Relaxed structures from a DFT study of these cases:
- RuO4 adsorbed on a full inhibitor layer of acetic acid (bound by AcOH → C2H3O2* + ½ H2; 6.7 per nm²) on bare Cu(111)
- the reaction [C2H2O2]H* + RuO4 → [C2H2O2]ORuO2(OH)* at a full inhibitor layer of acetic acid (bound by AcOH → C2H3O2* + ½ H2; 6.7 per nm²) on bare Cu(111)
- RuO4 adsorbed on a full inhibitor layer of acetic acid (bound by AcOH → C2H3O2* + ½ H2; 6.7 per nm²), less one molecule per cell, on bare Cu(111)
- the reaction RuO4 → RuO3* + O* at a full inhibitor layer of acetic acid (bound by AcOH → C2H3O2* + ½ H2; 6.7 per nm²), less one molecule per cell, on bare Cu(111)

They can include metastable forms and reference structures, such as a clean host or a free molecule. Learned potentials proposed many of the starting structures, and made any amorphous part.

A slab (C18Cu108H27O22Ru), relaxed in r2SCAN+rVV10 with the first 54 atoms held:
176
Lattice="13.0813 0 0 -6.5407 11.3288 0 0 0 22.5" pbc="T T F"
Cu 2.907 0 6
Cu 7.267 0 6
Cu 11.628 0 6
Cu 0.727 1.259 6
Cu 5.087 1.259 6
Cu 9.448 1.259 6
Cu -1.454 2.518 6
Cu 2.907 2.518 6
Cu 7.267 2.518 6
Cu 0.727 3.776 6
Cu 5.087 3.776 6
Cu 9.448 3.776 6
Cu -1.454 5.035 6
Cu 2.907 5.035 6
Cu 7.267 5.035 6
Cu -3.634 6.294 6
Cu 0.727 6.294 6
Cu 5.087 6.294 6
Cu -1.454 7.553 6
Cu 2.907 7.553 6
Cu 7.267 7.553 6
Cu -3.634 8.811 6
Cu 0.727 8.811 6
Cu 5.087 8.811 6
Cu -5.814 10.07 6
Cu -1.453 10.07 6
Cu 2.907 10.07 6
Cu 1.454 0 8.056
Cu 5.814 0 8.056
Cu 10.174 0 8.056
Cu -0.727 1.259 8.056
Cu 3.634 1.259 8.056
Cu 7.994 1.259 8.056
Cu 1.454 2.518 8.056
Cu 5.814 2.518 8.056
Cu 10.174 2.518 8.056
Cu -0.727 3.776 8.056
Cu 3.634 3.776 8.056
Cu 7.994 3.776 8.056
Cu -2.907 5.035 8.056
Cu 1.454 5.035 8.056
Cu 5.814 5.035 8.056
Cu -0.727 6.294 8.056
Cu 3.634 6.294 8.056
Cu 7.994 6.294 8.056
Cu -2.907 7.553 8.056
Cu 1.454 7.553 8.056
Cu 5.814 7.553 8.056
Cu -5.087 8.811 8.056
Cu -0.727 8.811 8.056
Cu 3.634 8.811 8.056
Cu -2.907 10.07 8.056
Cu 1.454 10.07 8.056
Cu 5.814 10.07 8.056
Cu -0.006 2.499 10.043
Cu 2.186 1.242 10.098
Cu 10.892 1.225 10.06
Cu 6.506 1.269 10.118
Cu 4.36 2.525 10.137
Cu 8.7 2.495 10.058
Cu 2.199 3.751 10.09
Cu 6.545 3.795 10.12
Cu 10.877 3.783 10.058
Cu -0.013 5.033 10.102
Cu 4.356 5.029 10.118
Cu 8.713 5.064 10.119
Cu -2.177 6.295 10.125
Cu 2.174 6.262 10.124
Cu 6.543 6.29 10.141
Cu -4.352 7.536 10.148
Cu 0.019 7.533 10.13
Cu 4.35 7.532 10.13
Cu -2.189 8.817 10.147
Cu 2.18 8.78 10.109
Cu 6.53 8.788 10.133
Cu -4.389 10.035 10.136
Cu -0.021 10.043 10.128
Cu 4.356 10.047 10.109
Cu -2.192 11.307 10.127
Cu 2.137 11.295 10.075
Cu 6.533 11.302 10.127
Cu 11.553 2.482 11.996
Cu 9.434 3.739 12.032
Cu 0.739 3.769 12.03
Cu 7.23 0.038 12.103
Cu 0.692 1.223 12.094
Cu 9.396 1.255 12.053
Cu 7.266 2.529 12.125
Cu 2.935 4.987 12.141
Cu 5.098 6.284 12.143
Cu 2.874 7.496 12.147
Cu -1.4 7.569 12.109
Cu 5.038 8.788 12.138
Cu 2.861 10.029 12.12
Cu -3.69 11.268 12.103
Cu 11.653 0.056 12.228
Cu 5.048 1.268 12.178
Cu 2.925 2.501 12.191
Cu 5.147 3.779 12.158
Cu -1.473 4.98 12.152
Cu 7.329 5.077 12.216
Cu 0.712 6.221 12.201
Cu -3.554 6.276 12.223
Cu 7.285 7.557 12.165
Cu -3.63 8.795 12.189
Cu 0.748 8.813 12.152
Cu -1.458 10.083 12.223
Cu 7.194 10.061 12.213
O 10.073 0.018 13.25
O 1.197 2.476 13.514
O -1.462 3.563 13.61
O 8.584 2.908 13.721
O 4.054 1.715 13.921
O 2.581 0.048 14.04
O 6.954 0.517 13.976
O 5.13 6.128 14.046
O -1.167 7.499 14.025
O 1.226 9.144 14.038
O 5.393 3.904 14.087
O 2.737 4.673 14.068
O 0.658 5.492 14.071
O -2.8 5.971 14.084
O 2.669 7.445 14.091
O 7.42 7.62 14.091
O -3.706 8.705 14.133
O 4.894 8.952 14.065
O 6.609 10.386 14.103
O 7.818 4.941 14.194
O -1.273 10.378 14.163
Ru -0.458 2.21 14.358
C 8.312 3.859 14.549
C 3.25 0.958 14.565
C 1.666 4.98 14.642
C 5.268 5.031 14.641
C -1.895 6.674 14.629
C 1.987 8.338 14.645
C -0.389 11.127 14.646
C -4.687 8.148 14.688
C 5.672 9.732 14.66
O -0.795 1.477 15.808
C 3.071 1.202 16.034
C 8.634 3.578 15.98
H 9.692 3.316 16.05
C 1.568 4.722 16.121
C 5.306 5.098 16.141
C -1.657 6.525 16.104
C 2.074 8.483 16.137
C 5.442 9.927 16.13
C -0.277 11.242 16.14
H 2.019 1.427 16.22
C 8.388 8.056 16.189
H 4.626 10.645 16.236
H 8.064 2.703 16.299
H -0.599 6.322 16.254
H 5.889 0.895 16.436
H 3.698 2.022 16.375
H 2.372 4.067 16.447
H 0.6 4.281 16.361
H 6.176 5.691 16.43
H 2.415 9.493 16.366
H 0.773 11.192 16.424
H 4.416 5.623 16.491
H -2.258 5.725 16.53
H 8.758 7.064 16.456
H 3.309 0.286 16.577
H 5.362 4.106 16.585
H 8.406 4.432 16.612
H -1.889 7.472 16.592
H 2.771 7.762 16.557
H 7.372 8.142 16.567
H 1.08 8.362 16.571
H -4.048 8.812 16.63
H 5.135 8.983 16.58
H 6.32 10.34 16.62
H -0.851 10.464 16.638
H 1.647 5.674 16.652

A slab (C18Cu108H27O18), relaxed in r2SCAN+rVV10 with the first 54 atoms held:
171
Lattice="13.0813 0 0 -6.5407 11.3288 0 0 0 25" pbc="T T F"
Cu 2.907 0 6
Cu 7.267 0 6
Cu 11.628 0 6
Cu 0.727 1.259 6
Cu 5.087 1.259 6
Cu 9.448 1.259 6
Cu -1.454 2.518 6
Cu 2.907 2.518 6
Cu 7.267 2.518 6
Cu 0.727 3.776 6
Cu 5.087 3.776 6
Cu 9.448 3.776 6
Cu -1.454 5.035 6
Cu 2.907 5.035 6
Cu 7.267 5.035 6
Cu -3.634 6.294 6
Cu 0.727 6.294 6
Cu 5.087 6.294 6
Cu -1.454 7.553 6
Cu 2.907 7.553 6
Cu 7.267 7.553 6
Cu -3.634 8.811 6
Cu 0.727 8.811 6
Cu 5.087 8.811 6
Cu -5.814 10.07 6
Cu -1.453 10.07 6
Cu 2.907 10.07 6
Cu 1.454 0 8.056
Cu 5.814 0 8.056
Cu 10.174 0 8.056
Cu -0.727 1.259 8.056
Cu 3.634 1.259 8.056
Cu 7.994 1.259 8.056
Cu 1.454 2.518 8.056
Cu 5.814 2.518 8.056
Cu 10.174 2.518 8.056
Cu -0.727 3.776 8.056
Cu 3.634 3.776 8.056
Cu 7.994 3.776 8.056
Cu -2.907 5.035 8.056
Cu 1.454 5.035 8.056
Cu 5.814 5.035 8.056
Cu -0.727 6.294 8.056
Cu 3.634 6.294 8.056
Cu 7.994 6.294 8.056
Cu -2.907 7.553 8.056
Cu 1.454 7.553 8.056
Cu 5.814 7.553 8.056
Cu -5.087 8.811 8.056
Cu -0.727 8.811 8.056
Cu 3.634 8.811 8.056
Cu -2.907 10.07 8.056
Cu 1.454 10.07 8.056
Cu 5.814 10.07 8.056
Cu 8.703 2.494 10.049
Cu 2.198 1.239 10.097
Cu 10.911 1.22 10.069
Cu 6.529 1.28 10.085
Cu 0.013 2.516 10.077
Cu 6.521 3.788 10.135
Cu 10.89 3.772 10.084
Cu -0.007 5.012 10.135
Cu 8.699 5.021 10.092
Cu -2.177 6.281 10.085
Cu 2.169 6.253 10.148
Cu 0.021 7.543 10.089
Cu 8.692 7.536 10.09
Cu -2.179 8.796 10.12
Cu 2.193 8.775 10.092
Cu 6.499 8.783 10.113
Cu -4.36 10.031 10.098
Cu -0.023 10.065 10.095
Cu 4.342 10.054 10.141
Cu -2.193 11.311 10.126
Cu 2.151 11.291 10.091
Cu 6.528 11.3 10.074
Cu 4.345 2.518 10.162
Cu 2.176 3.734 10.161
Cu 4.333 5.018 10.15
Cu 6.525 6.283 10.15
Cu 4.346 7.532 10.165
Cu 0.707 1.237 12.034
Cu 9.479 1.21 12.029
Cu 11.615 2.478 12.045
Cu 7.262 0.064 12.094
Cu 5.103 1.246 12.12
Cu 7.313 2.55 12.117
Cu 9.466 3.697 12.056
Cu 9.456 6.274 12.063
Cu -1.402 7.53 12.087
Cu -3.601 8.731 12.129
Cu 0.733 8.85 12.074
Cu 2.866 10.08 12.148
Cu 7.245 10.062 12.062
Cu -3.665 11.245 12.128
Cu 11.641 0.028 12.186
Cu 2.914 2.408 12.25
Cu 0.659 3.704 12.187
Cu 5.114 3.748 12.198
Cu -1.531 4.968 12.155
Cu 2.846 4.954 12.194
Cu 7.319 5.088 12.195
Cu 0.674 6.263 12.159
Cu 5.073 6.276 12.169
Cu 2.861 7.492 12.171
Cu 7.237 7.601 12.166
Cu 5.025 8.84 12.208
Cu -1.457 10.027 12.178
O 6.289 0.773 13.813
O 8.558 2.996 13.822
O -0.42 6.96 13.899
O 1.721 9.64 13.866
O -3.466 8.084 14.025
O -4.216 11.147 14.04
O 11.981 0 14.149
O 5.312 3.869 14.148
O 2.594 4.836 14.126
O -1.896 5.291 14.123
O 5.145 6.111 14.082
O 2.508 7.563 14.129
O 7.378 8.045 14.093
O 4.812 9.176 14.148
O 2.93 1.968 14.23
O 0.615 3.786 14.161
O 7.943 5.115 14.172
O -1.31 10.167 14.193
C 8.361 4.01 14.583
C -1.207 6.225 14.595
C -4.574 8.062 14.642
C 2.057 8.627 14.585
C -0.771 11.218 14.59
C 2.505 0.881 14.704
C 1.615 4.32 14.72
C 5.226 5.012 14.686
C 5.17 10.234 14.725
C 8.675 3.802 16.033
C 5.831 0.208 16.055
H 9.715 3.481 16.113
C -1.286 6.547 16.057
C -4.526 8.032 16.145
C 1.844 8.769 16.063
C 2.148 0.843 16.166
H 5.413 1.205 16.206
C 1.652 4.363 16.224
C 5.251 5.094 16.188
H -1.617 7.582 16.15
H 0.768 8.815 16.245
C 5.293 10.205 16.227
H 1.141 1.255 16.266
H 6.878 0.244 16.36
H 8.046 2.994 16.413
H 2.279 9.706 16.409
H 1.821 5.392 16.545
H 4.371 5.646 16.518
H 6.13 5.669 16.485
H -0.291 6.473 16.497
H 8.857 7.028 16.451
H -3.775 8.732 16.51
H 6.337 10.384 16.489
H -4.391 11.15 16.538
H 2.505 3.775 16.562
H 5.274 4.106 16.643
H 8.509 4.706 16.612
H -1.972 5.878 16.572
H 2.277 7.928 16.599
H 7.577 8.251 16.565
H 4.975 9.244 16.622
H -1.248 10.798 16.645
H 2.827 1.465 16.747
H 0.733 3.973 16.658
H 4.708 11.017 16.662

A slab (C18Cu108H27O22Ru, net moment 1.7 μB), relaxed in r2SCAN+rVV10 with the first 54 atoms held:
176
Lattice="13.0813 0 0 -6.5407 11.3288 0 0 0 22.5" pbc="T T F"
Cu 2.907 0 6
Cu 7.267 0 6
Cu 11.628 0 6
Cu 0.727 1.259 6
Cu 5.087 1.259 6
Cu 9.448 1.259 6
Cu -1.454 2.518 6
Cu 2.907 2.518 6
Cu 7.267 2.518 6
Cu 0.727 3.776 6
Cu 5.087 3.776 6
Cu 9.448 3.776 6
Cu -1.454 5.035 6
Cu 2.907 5.035 6
Cu 7.267 5.035 6
Cu -3.634 6.294 6
Cu 0.727 6.294 6
Cu 5.087 6.294 6
Cu -1.454 7.553 6
Cu 2.907 7.553 6
Cu 7.267 7.553 6
Cu -3.634 8.811 6
Cu 0.727 8.811 6
Cu 5.087 8.811 6
Cu -5.814 10.07 6
Cu -1.453 10.07 6
Cu 2.907 10.07 6
Cu 1.454 0 8.056
Cu 5.814 0 8.056
Cu 10.174 0 8.056
Cu -0.727 1.259 8.056
Cu 3.634 1.259 8.056
Cu 7.994 1.259 8.056
Cu 1.454 2.518 8.056
Cu 5.814 2.518 8.056
Cu 10.174 2.518 8.056
Cu -0.727 3.776 8.056
Cu 3.634 3.776 8.056
Cu 7.994 3.776 8.056
Cu -2.907 5.035 8.056
Cu 1.454 5.035 8.056
Cu 5.814 5.035 8.056
Cu -0.727 6.294 8.056
Cu 3.634 6.294 8.056
Cu 7.994 6.294 8.056
Cu -2.907 7.553 8.056
Cu 1.454 7.553 8.056
Cu 5.814 7.553 8.056
Cu -5.087 8.811 8.056
Cu -0.727 8.811 8.056
Cu 3.634 8.811 8.056
Cu -2.907 10.07 8.056
Cu 1.454 10.07 8.056
Cu 5.814 10.07 8.056
Cu -0.005 2.502 10.045
Cu 2.188 1.243 10.096
Cu 10.891 1.225 10.057
Cu 6.507 1.27 10.12
Cu 4.361 2.524 10.138
Cu 8.701 2.498 10.06
Cu 2.199 3.751 10.094
Cu 6.543 3.796 10.119
Cu 10.877 3.783 10.062
Cu -0.013 5.031 10.107
Cu 4.355 5.03 10.118
Cu 8.714 5.063 10.122
Cu -2.176 6.293 10.127
Cu 2.173 6.261 10.123
Cu 6.544 6.29 10.139
Cu -4.351 7.536 10.149
Cu 0.019 7.533 10.13
Cu 4.35 7.533 10.131
Cu -2.188 8.816 10.147
Cu 2.179 8.781 10.109
Cu 6.529 8.788 10.132
Cu -4.386 10.034 10.132
Cu -0.02 10.043 10.129
Cu 4.357 10.045 10.109
Cu -2.19 11.307 10.126
Cu 2.136 11.296 10.075
Cu 6.536 11.304 10.118
Cu 11.562 2.473 11.995
Cu 9.436 3.739 12.043
Cu 0.738 3.763 12.042
Cu 7.232 0.038 12.107
Cu 0.689 1.229 12.087
Cu 9.398 1.259 12.053
Cu 7.263 2.531 12.123
Cu 2.933 4.988 12.143
Cu 5.098 6.285 12.139
Cu 2.873 7.496 12.145
Cu -1.4 7.569 12.108
Cu 2.862 10.03 12.118
Cu -3.689 11.269 12.1
Cu 11.651 0.046 12.211
Cu 5.05 1.267 12.179
Cu 2.932 2.503 12.192
Cu 5.146 3.782 12.16
Cu -1.473 4.976 12.159
Cu 7.328 5.082 12.214
Cu 0.711 6.22 12.202
Cu -3.554 6.277 12.225
Cu 7.284 7.561 12.165
Cu -3.629 8.796 12.188
Cu 0.748 8.812 12.154
Cu 5.037 8.784 12.152
Cu -1.457 10.083 12.22
Cu 7.197 10.063 12.196
O 10.077 0.021 13.246
O 1.223 2.466 13.54
O -1.604 3.562 13.648
O 8.539 2.902 13.72
O 4.062 1.713 13.918
O 2.585 0.05 14.035
O 6.956 0.508 13.979
O 5.13 6.138 14.042
O -1.168 7.505 14.022
O 1.231 9.148 14.039
O 5.383 3.913 14.089
O 2.731 4.686 14.073
O 0.646 5.489 14.072
O -2.825 6.004 14.092
O 2.676 7.451 14.087
O 7.407 7.65 14.09
O -3.712 8.722 14.133
O 4.905 8.982 14.086
O 6.575 10.467 14.055
O 7.813 4.95 14.192
O -1.274 10.372 14.16
Ru -0.436 2.347 14.36
C 8.29 3.86 14.547
C 3.254 0.959 14.562
C 1.663 4.998 14.649
C 5.267 5.042 14.64
C -1.911 6.697 14.632
C 2.003 8.35 14.643
C 5.659 9.806 14.647
C -0.39 11.118 14.646
C -4.7 8.177 14.688
O -0.721 1.682 15.891
C 3.07 1.207 16.03
H 9.683 3.329 16.039
C 8.622 3.58 15.976
C 1.576 4.766 16.133
C 5.312 5.116 16.14
C -1.68 6.557 16.108
C 2.118 8.512 16.131
C 5.44 10.065 16.108
C -0.283 11.232 16.14
H 2.018 1.438 16.211
C 8.362 8.103 16.189
H 4.655 10.821 16.183
H 8.064 2.699 16.297
H -0.626 6.335 16.264
H 2.461 9.526 16.34
H 5.883 0.885 16.437
H 3.7 2.025 16.371
H 0.615 4.32 16.389
H 6.169 5.73 16.421
H 0.765 11.178 16.429
H 2.388 4.125 16.466
H 4.412 5.62 16.493
H -2.297 5.773 16.54
H 8.708 7.106 16.472
H 2.825 7.798 16.545
H 3.3 0.292 16.577
H 5.394 4.127 16.586
H 8.391 4.432 16.61
H 1.649 5.729 16.645
H -1.894 7.514 16.587
H 7.346 8.217 16.558
H 1.133 8.394 16.587
H -4.06 8.851 16.626
H 5.104 9.153 16.598
H -0.862 10.454 16.635
H 6.332 10.473 16.576
